Relaxed structures: amorphous Sb20Te48Se32

A learned potential made each cell by melting and quenching, and DFT then relaxed it at 0 K.

A cell of the glass, with its volume free (20 Sb, 32 Se and 48 Te atoms), relaxed in r2SCAN+rVV10:
100
Lattice="14.9168 0 0 0 14.9168 0 0 0 14.9168" pbc="T T T"
Sb 11.479 12.685 0.848
Te 4.253 12.985 0.822
Se 5.48 6.018 1.117
Se 14.066 12.763 1.083
Te 11.3 4.318 1.391
Se 8.671 8.188 1.447
Sb 11.648 8.906 1.493
Te 2.364 11.061 1.549
Sb 4.056 8.42 1.587
Sb 0.291 6.623 1.831
Se 9.768 0.54 1.91
Se 7.344 11.781 2.04
Te 13.333 1.831 2.063
Te 6.343 2.876 2.118
Te 14.466 9.349 2.143
Te 7.323 0.255 2.299
Te 2.185 3.719 2.315
Te 3.182 0.034 2.484
Te 9.145 5.771 2.963
Se 11.119 10.988 3.035
Sb 14.61 14.304 3.214
Se 2.452 7.61 3.549
Sb 8.288 9.834 3.485
Se 13.237 5.988 4.067
Te 5.531 9.012 4.1
Sb 11.051 1.236 4.293
Sb 14.781 3.259 4.262
Sb 3.486 5.21 4.301
Te 11.144 7.512 4.417
Se 9.524 3.618 4.525
Te 1.33 11.844 4.511
Te 5.3 2.397 4.668
Te 3.614 13.459 4.792
Se 12.588 13.926 4.815
Te 6.663 6.481 4.854
Te 13.295 9.931 5.175
Se 1.02 1.198 5.342
Se 6.975 12.223 5.261
Sb 9.476 12.796 5.945
Se 9.238 0.442 6.148
Se 12.613 2.921 6.052
Se 0.403 8.626 6.124
Te 7.296 3.717 6.169
Te 1.605 4.897 6.527
Sb 14.112 6.372 6.606
Te 0.318 12.747 7.086
Sb 13.959 1.008 7.217
Te 10.174 6.505 7.532
Te 9.686 9.25 7.482
Se 5.996 0.443 7.641
Te 5.345 5.18 7.776
Te 12.128 10.524 7.767
Sb 6.259 11.85 7.773
Te 2.913 12.64 7.978
Te 3.545 8.527 8.099
Te 6.307 9.025 8.394
Se 8.787 12.165 8.41
Te 3.663 0.885 8.582
Se 14.881 2.745 9.008
Se 11.615 0.739 9.334
Te 14.62 7.532 9.425
Sb 7.929 0.316 9.543
Sb 10.797 3.28 9.538
Se 8.229 2.91 9.605
Te 3.953 3.558 9.575
Te 2.38 10.305 9.842
Te 9.06 6.203 10.089
Se 0.354 14.288 10.212
Sb 13.676 1.32 10.895
Te 13.143 5.774 10.936
Te 5.769 10.02 11.335
Te 11.045 7.54 11.505
Te 8.537 9.882 11.53
Te 14.516 11.901 11.458
Se 6.35 0.251 11.583
Te 1.31 8.079 11.688
Te 9.97 12.593 11.804
Sb 6.065 2.853 11.947
Te 3.475 13.205 12.003
Te 2.534 0.978 12.138
Te 1.36 4.225 12.092
Se 11.229 3.405 12.151
Se 4.769 5.946 12.294
Te 14.052 9.36 12.954
Te 12.075 14.264 12.995
Se 1.511 12.169 13.234
Te 10.151 1.384 13.26
Se 8.513 5.281 13.631
Se 4.312 2 13.777
Se 8.506 13.143 13.827
Sb 6.556 7.024 13.88
Se 5.446 10.492 13.999
Te 14.669 3.213 14.143
Te 0.679 0.469 14.22
Se 7.621 3.191 14.222
Sb 3.26 4.991 14.227
Se 11.477 10.484 14.252
Sb 8.016 10.649 14.582
Se 1.949 7.339 14.699
Te 12.842 6.029 14.821

A cell of the glass, with its volume free (20 Sb, 32 Se and 48 Te atoms), relaxed in r2SCAN+rVV10:
100
Lattice="14.9774 0 0 0 14.9774 0 0 0 14.9774" pbc="T T T"
Se 5.498 2.837 0.122
Te 0.396 2.593 0.225
Se 9.357 4.369 0.234
Te 12.522 6.114 0.271
Se 6.056 6.899 0.507
Te 5.706 10.6 0.462
Te 0.586 9.645 0.563
Se 8.443 0.468 0.929
Te 1.612 5.31 0.904
Sb 8.485 11.296 1.02
Se 14.271 13.691 1.29
Te 4.861 12.965 1.532
Sb 7.228 4.819 1.706
Se 9.069 8.842 1.667
Se 11.447 11.404 1.729
Te 13.034 2.427 1.754
Te 2.813 7.846 1.843
Sb 11.757 14.003 1.79
Te 9.375 2.474 2.227
Te 12.701 7.532 2.642
Se 0.803 10.963 2.799
Te 3.324 3.671 3.132
Se 2.411 14.974 3.224
Te 4.57 6.143 3.491
Te 5.702 1.948 3.56
Te 7.709 12.474 3.588
Se 8.741 5.825 3.713
Sb 3.391 12.359 3.942
Se 13.969 1.939 4.045
Te 13.861 5.661 4.331
Sb 1.774 9.032 4.324
Sb 14.903 14.382 4.307
Se 4.162 9.872 4.702
Te 8.352 0.797 4.755
Te 8.601 8.722 4.855
Se 12.526 13.132 5.06
Te 9.537 11.288 5.334
Sb 3.709 1.05 5.369
Te 11.763 4.283 5.469
Te 7.173 5.046 5.546
Se 12.648 9.344 5.524
Se 1.085 11.919 5.83
Te 4.93 13.539 6.062
Te 1.779 5.141 6.544
Te 8.508 2.833 6.691
Te 0.443 0.617 6.916
Se 10.765 6.02 7.076
Te 6.902 8.497 7.093
Sb 13.742 11.204 7.063
Te 12.504 14.795 7.215
Sb 13.064 7.518 7.376
Te 9.472 14.447 7.55
Te 5.394 2.259 7.68
Se 0.423 9.176 7.847
Te 4.173 5.335 7.957
Te 0.014 3.776 8.116
Sb 2.288 13.157 8.073
Te 8.048 10.876 8.204
Se 3.663 10.885 8.827
Se 3.751 7.691 8.866
Se 3.157 1.817 8.973
Te 6.662 0.023 9.296
Te 8.816 7.481 9.332
Te 11.779 9.321 9.273
Se 7.14 5.536 9.554
Se 0.227 12.592 9.715
Te 10.024 12.816 9.812
Se 14.289 5.483 9.958
Te 12.359 1.067 10.085
Sb 1.002 10.129 10.224
Sb 11.452 3.984 10.314
Te 3.976 14.692 10.283
Te 7.001 9.572 10.534
Te 2.205 7.017 10.824
Se 9.291 2.646 10.9
Te 14.958 1.347 10.955
Te 4.647 11.521 11.092
Se 5.867 2.97 11.369
Se 10.241 6.445 11.403
Te 13.497 9.035 11.4
Te 7.872 13.422 11.424
Sb 8.064 4.736 11.862
Sb 14.826 3.975 12.216
Se 2.698 2.178 12.716
Te 12.593 12.853 12.72
Se 12.316 3.743 12.78
Te 3.484 8.046 13.047
Sb 4.363 4.127 13.116
Se 9.903 10.227 13.103
Te 2.435 10.59 13.339
Sb 7.13 1.484 13.505
Se 7.022 7.732 13.452
Se 1.726 13.763 13.457
Se 5.521 14.413 13.489
Sb 14.409 14.956 13.865
Te 14.955 6.778 14.047
Sb 9.536 7.882 14.229
Te 10.572 14.385 14.172
Sb 12.241 10.506 14.312
Sb 3.359 0.476 14.659

A cell of the glass, with its volume free (20 Sb, 32 Se and 48 Te atoms), relaxed in r2SCAN+rVV10:
100
Lattice="14.8705 0 0 0 14.8705 0 0 0 14.8705" pbc="T T T"
Se 0.273 9.789 0.017
Sb 13.925 1.062 0.08
Te 11.746 7.883 0.055
Te 12.583 5.156 0.272
Se 3.913 9.018 0.463
Se 0.001 13.5 0.574
Se 7.389 11.028 0.729
Te 0.381 5.701 1.022
Te 11.049 14.844 1.045
Sb 5.448 4.608 1.197
Sb 2.476 14.509 1.525
Sb 6.176 8.605 1.629
Te 8.855 3.291 1.815
Sb 14.356 8.355 2.036
Se 5.413 14.394 1.983
Se 2.579 11.924 2.052
Te 9.968 7.797 2.16
Sb 9.593 10.965 2.196
Te 11.381 2.412 2.524
Se 13.04 10.813 2.644
Se 14.348 1.416 2.838
Te 3.763 2.832 2.755
Te 9.136 13.93 2.876
Se 4.825 6.414 3.034
Te 4.958 12.048 2.997
Sb 13.425 13.837 2.953
Se 1.795 8.605 3.284
Te 0.616 4.513 3.813
Te 6.287 2.826 4.182
Se 12.947 4.903 4.232
Te 6.911 5.985 4.546
Se 4.881 9.293 4.776
Te 7.451 8.942 4.851
Te 10.696 8.431 5.087
Se 7.714 12.593 5.09
Te 13.149 10.56 5.174
Se 11.387 14.451 5.218
Te 0.376 13.001 5.292
Sb 0.821 7.615 5.463
Te 2.269 0.362 5.602
Te 10.005 5.667 5.728
Te 8.815 2.846 6.035
Te 6.188 14.4 5.986
Se 2.882 6.078 6.179
Te 0.598 2.75 6.401
Sb 10.29 12.365 6.516
Te 4.649 2.907 6.561
Te 3.996 12.759 6.657
Te 12.965 4.17 6.773
Se 2.078 9.513 6.947
Sb 13.317 14.518 7.078
Sb 4.284 8.21 7.189
Se 10.102 9.218 7.717
Sb 8.314 7.293 7.89
Te 7.024 2.692 8.064
Te 5.622 10.958 8.131
Se 12.587 12.262 8.134
Te 1.424 12.136 8.364
Se 9.009 13.724 8.389
Sb 1.682 5.362 8.746
Se 0.02 7.496 8.655
Te 11.268 1.268 8.93
Te 12.525 6.552 8.88
Se 3.874 3.227 9.311
Te 1.029 14.735 9.268
Sb 5.432 5.338 9.386
Se 9.467 5.449 9.4
Te 13.602 2.609 9.646
Se 3.39 6.958 9.937
Se 7.034 8.227 10.147
Sb 10.824 13.523 10.317
Sb 6.759 12.179 10.478
Te 10.009 10.364 10.581
Te 5.229 14.487 10.763
Te 1.363 9.669 11.119
Te 12.642 9.931 11.291
Te 14.731 13.348 11.41
Sb 7.589 1.243 11.551
Sb 8.391 6.505 11.551
Te 12.369 7.19 11.641
Te 0.91 4.802 11.775
Se 6.326 4.864 11.773
Te 12.991 3.854 12.18
Se 8.913 13.971 12.21
Te 2.09 2.33 12.308
Se 12.998 14.835 12.419
Te 5.344 10.712 12.503
Te 2.737 11.688 12.454
Te 10.41 2.372 12.783
Te 1.133 7.911 13.316
Te 8.818 10.292 13.29
Sb 4.467 7.34 13.42
Se 3.223 14.46 13.863
Se 6.671 1.617 13.958
Sb 5.781 14.04 14.134
Te 9.491 4.511 14.245
Se 3.524 5.148 14.489
Se 6.925 7.043 14.554
Se 1.32 2.382 14.74
Te 11.093 11.254 14.663

A cell of the glass, with its volume free (20 Sb, 32 Se and 48 Te atoms), relaxed in r2SCAN+rVV10:
100
Lattice="14.9626 0 0 0 14.9626 0 0 0 14.9626" pbc="T T T"
Te 0.386 5.883 0.146
Sb 6.101 8.851 0.177
Te 10.54 4.861 0.355
Se 2.262 7.638 0.803
Se 3.941 10.789 0.828
Se 2.685 14.041 0.82
Sb 9.82 9.518 0.975
Te 6.348 4.031 1.091
Se 11.142 2.566 1.165
Te 13.186 6.799 1.67
Se 0.137 10.746 1.716
Se 11.563 12.027 1.703
Se 7.386 10.238 1.922
Sb 0.393 13.365 1.92
Te 6.178 13.231 2.282
Te 5.054 6.314 2.366
Te 1.054 1.781 2.702
Te 3.045 3.832 2.803
Sb 8.816 6.154 2.759
Sb 9.852 13.752 2.765
Te 5.15 0.777 2.895
Se 10.474 8.073 3.193
Te 7.512 2.148 3.414
Te 13.877 3.277 3.373
Se 11.958 0.016 3.684
Te 3.991 10.495 4.206
Te 6.593 6.89 4.527
Te 1.669 7.175 4.467
Se 9.766 4.487 4.576
Se 9.563 11.862 4.621
Te 2.316 12.638 4.783
Te 0.091 10.943 5.095
Te 12.043 5.588 5.314
Se 8.329 0.52 5.365
Te 2.497 4.525 5.488
Te 11.993 11.902 5.47
Sb 10.833 1.521 5.601
Te 13.773 2.943 6.169
Te 3.386 8.754 6.253
Te 14.547 7.176 6.433
Te 6.523 12.142 6.445
Te 0.394 0.586 6.476
Te 11.644 9.363 6.635
Se 5.927 3.198 6.657
Te 4.702 14.383 6.793
Te 2.782 1.9 7.119
Se 7.212 8.859 7.322
Se 11.49 14.687 7.341
Te 14.597 12.195 7.582
Sb 8.394 5.96 7.859
Sb 7.38 1.67 8.234
Te 5.612 5.17 8.232
Te 0.969 5.55 8.228
Te 11.776 6.455 8.17
Te 5.096 10.502 8.249
Te 8.773 12.64 8.177
Te 9.66 3.398 8.308
Te 3.245 12.871 8.739
Te 13.328 10.103 8.953
Te 8.929 9.237 9.193
Sb 1.564 8.156 9.466
Sb 11.108 0.809 9.736
Te 13.793 1.92 9.8
Se 4.18 7.902 9.833
Se 8.327 6.937 10.323
Te 7.629 11.733 10.497
Te 6.508 3.108 10.593
Se 12.519 7.666 10.61
Se 11.657 13.381 10.687
Te 2.126 3.822 10.79
Sb 3.764 1.493 10.854
Se 2.219 10.844 10.89
Te 14.316 13.984 10.918
Te 5.919 13.988 11.099
Te 14.758 11.148 11.529
Sb 13.089 4.091 11.557
Te 10.9 9.81 11.835
Te 7.858 0.898 11.854
Se 1.099 7.186 11.863
Se 2.016 14.52 11.875
Se 10.73 2.979 12.143
Sb 3.544 8.116 12.387
Sb 10.712 7.131 12.611
Se 6.085 10.114 12.754
Se 5.012 5.976 12.934
Se 4.279 2.048 13.426
Sb 3.024 4.368 13.403
Sb 4.574 12.196 13.543
Se 9.329 11.161 13.555
Se 14.151 3.447 13.783
Sb 12.022 1.443 13.899
Te 8.171 4.169 13.975
Sb 11.449 12.641 14.068
Sb 1.405 0.738 14.151
Te 12.474 8.489 14.489
Se 9.99 14.704 14.477
Se 8.53 7.624 14.602
Se 14.264 14.106 14.618
Sb 1.687 9.944 14.745
Se 6.469 13.559 14.73

A cell of the glass, with its volume free (20 Sb, 32 Se and 48 Te atoms), relaxed in r2SCAN+rVV10:
100
Lattice="14.9271 0 0 0 14.9271 0 0 0 14.9271" pbc="T T T"
Te 12.869 2.617 0.053
Sb 14.68 13.835 0.24
Se 1.766 3.855 0.705
Sb 5.718 14.489 0.759
Te 11.259 4.578 1.211
Se 1.88 0.014 1.398
Se 10.175 11.234 1.562
Te 13.558 6.651 1.706
Se 8.093 14.813 1.83
Te 1.433 7.969 1.911
Te 6.328 3.652 1.973
Te 7.162 8.507 2.114
Te 4.145 9.855 2.068
Sb 7.609 11.383 2.155
Se 4.692 1.687 2.289
Sb 0.3 2.309 2.277
Te 4.596 5.687 2.43
Te 9.851 7.732 2.383
Se 13.404 10.849 2.375
Te 11.241 13.986 2.924
Sb 0.829 11.551 3.237
Te 4.885 13.123 3.177
Se 13.872 4.411 3.575
Se 12.714 0.748 4.112
Te 2.527 2.917 4.256
Te 9.443 6.13 4.616
Te 1.288 9.085 4.6
Te 4.821 9.667 4.736
Te 5.539 0.391 4.774
Te 11.268 2.774 4.946
Te 0.958 5.194 4.998
Se 14.686 13.086 5.012
Te 5.536 5.856 5.086
Te 12.162 9.789 5.305
Te 8.926 1.556 5.42
Te 8.144 11.734 5.432
Te 10.752 12.657 5.358
Te 13.986 7.601 5.841
Se 3.607 11.641 5.956
Se 8.53 7.962 6.135
Te 2.353 0.863 6.219
Te 3.495 6.808 6.708
Se 12.158 5.73 6.762
Se 14.886 1.693 6.933
Te 6.712 13.614 6.888
Sb 0.175 11.918 7.324
Sb 10.795 8.504 7.495
Se 6.112 9.49 7.727
Te 2.671 4.462 7.869
Te 9.29 0.365 8.098
Te 6.765 5.925 8.2
Te 9.125 4.445 8.337
Se 13.083 13.244 8.323
Se 9.827 10.824 8.461
Sb 4.36 11.223 8.471
Se 1.832 13.685 8.475
Te 13.707 4.823 8.597
Te 11.605 2.084 8.693
Te 6.741 2.049 8.848
Se 2.498 9.485 8.932
Sb 14.645 0.286 9.116
Te 13.44 9.284 9.103
Te 4.877 4.212 9.648
Sb 7.754 9.232 9.81
Te 5.339 0.052 10.2
Te 9.915 6.631 10.176
Sb 11.49 10.887 10.542
Te 2.357 2.18 10.813
Te 12.575 5.907 10.924
Te 9.442 13.535 10.878
Te 1.647 10.687 11.154
Se 6.75 11.129 11.258
Te 0.885 4.487 11.403
Se 6.364 7.429 11.471
Te 14.783 8.631 11.508
Sb 11.931 2.577 11.552
Se 10.2 9.029 11.851
Te 11.676 14.692 12.023
Sb 3.648 7.365 12.274
Te 7.094 0.361 12.375
Se 9.619 3.178 12.551
Sb 6.496 4.506 12.628
Se 3.335 13.649 12.951
Se 14.893 0.573 13.17
Sb 6.815 9.391 13.308
Sb 10.19 5.517 13.563
Se 12.585 11.911 13.635
Se 5.784 2.17 13.72
Se 4.283 5.295 13.709
Sb 2.491 1.087 13.792
Se 4.264 9.402 13.824
Se 1.371 7.326 14.014
Sb 9.791 12.038 14.049
Te 1.68 11.986 14.09
Sb 14.881 5.002 14.189
Se 7.837 5.716 14.579
Se 12.418 8.071 14.645
Se 6.861 12.007 14.629
Te 9.703 14.885 14.684
Sb 13.984 10.097 14.866

A cell of the glass, with its volume free (20 Sb, 32 Se and 48 Te atoms), relaxed in r2SCAN+rVV10:
100
Lattice="14.9179 0 0 0 14.9179 0 0 0 14.9179" pbc="T T T"
Se 9.204 9.252 0.444
Te 3.379 12.474 0.514
Se 5.397 4.394 0.798
Sb 7.476 6.102 0.87
Te 6.418 0.627 1.041
Se 14.319 5.57 1.143
Sb 5.834 11.144 1.144
Se 0.604 1.925 1.499
Te 3.285 5.729 1.51
Sb 11.39 8.658 1.712
Te 1.767 10.489 1.8
Se 11.833 11.478 1.849
Sb 13.269 3.328 1.995
Se 10.892 5.594 2.075
Se 6.32 8.054 2.124
Se 8.928 14.629 2.308
Se 14.339 9.084 2.83
Sb 9.342 11.604 2.859
Te 8.678 4.826 3.135
Te 12.417 0.146 3.22
Te 0.427 6.749 3.194
Te 3.478 14.263 3.154
Te 0.612 14.798 3.174
Se 6.276 12.166 3.609
Te 2.274 3.839 3.742
Se 9.746 8.987 3.819
Sb 5.068 6.682 4.064
Te 6.371 2.269 4.291
Sb 12.697 12.459 4.339
Se 4.058 9.026 4.6
Te 1.861 11.915 4.562
Te 8.412 0.478 4.688
Sb 6.526 9.853 4.886
Se 10.224 12.544 5.226
Te 4.533 0.508 5.613
Sb 11.737 9.496 5.696
Te 0.539 9.634 5.702
Te 13.936 3.046 5.808
Te 2.713 5.601 5.854
Sb 12.095 0.948 5.989
Te 1.492 1.563 6.047
Se 10.145 3.764 5.95
Se 12.369 6.989 5.967
Sb 9.739 6.413 6.214
Se 6.648 6.769 6.331
Se 13.767 13.944 6.714
Se 9.568 9.331 7.102
Te 6.155 11.535 7.154
Te 4.588 4.138 7.356
Te 3.212 13.181 7.703
Te 2.461 9.806 7.769
Se 12.928 10.479 8.256
Te 2.373 2.804 8.435
Te 13.293 4.963 8.438
Te 5.344 7.468 8.457
Sb 11.738 13.001 8.458
Sb 10.223 3.763 8.6
Te 7.35 0.176 8.735
Se 10.885 0.803 8.841
Se 9.373 6.207 8.801
Te 7.274 2.923 9.015
Te 6.828 9.679 9.101
Sb 10.882 9.35 9.424
Te 0.924 13.396 9.494
Te 4.922 14.27 9.752
Te 0.899 9.284 9.977
Te 14.293 2.735 10.053
Te 9.458 11.739 10.084
Se 13.299 6.585 10.393
Se 2.776 5.483 10.598
Se 12.976 13.319 10.728
Sb 11.887 0.95 11.225
Te 3.267 9.96 11.271
Se 10.556 3.724 11.572
Sb 0.438 5.362 11.722
Se 8.871 8.245 11.716
Te 2.544 12.684 11.657
Se 6.695 5.31 11.794
Te 1.288 1.495 11.928
Te 9.313 14.741 12.147
Sb 8.137 2.855 12.234
Se 5.088 2.048 12.325
Se 12.168 10.019 12.43
Sb 4.289 4.71 12.764
Te 6.083 10.796 12.817
Te 6.505 8.002 12.897
Sb 9.539 10.477 12.912
Te 0.628 7.698 13.476
Te 12.586 7.87 13.713
Te 14.882 13.45 13.653
Te 1.453 3.45 13.799
Te 3.555 7.55 13.92
Sb 10.622 4.87 14.183
Te 4.022 1.065 14.402
Se 12.661 3.253 14.361
Te 10.61 13.575 14.364
Te 7.163 13.209 14.566
Se 12.872 14.733 14.719
Se 8.717 3.202 14.822
Te 14.674 10.973 14.779
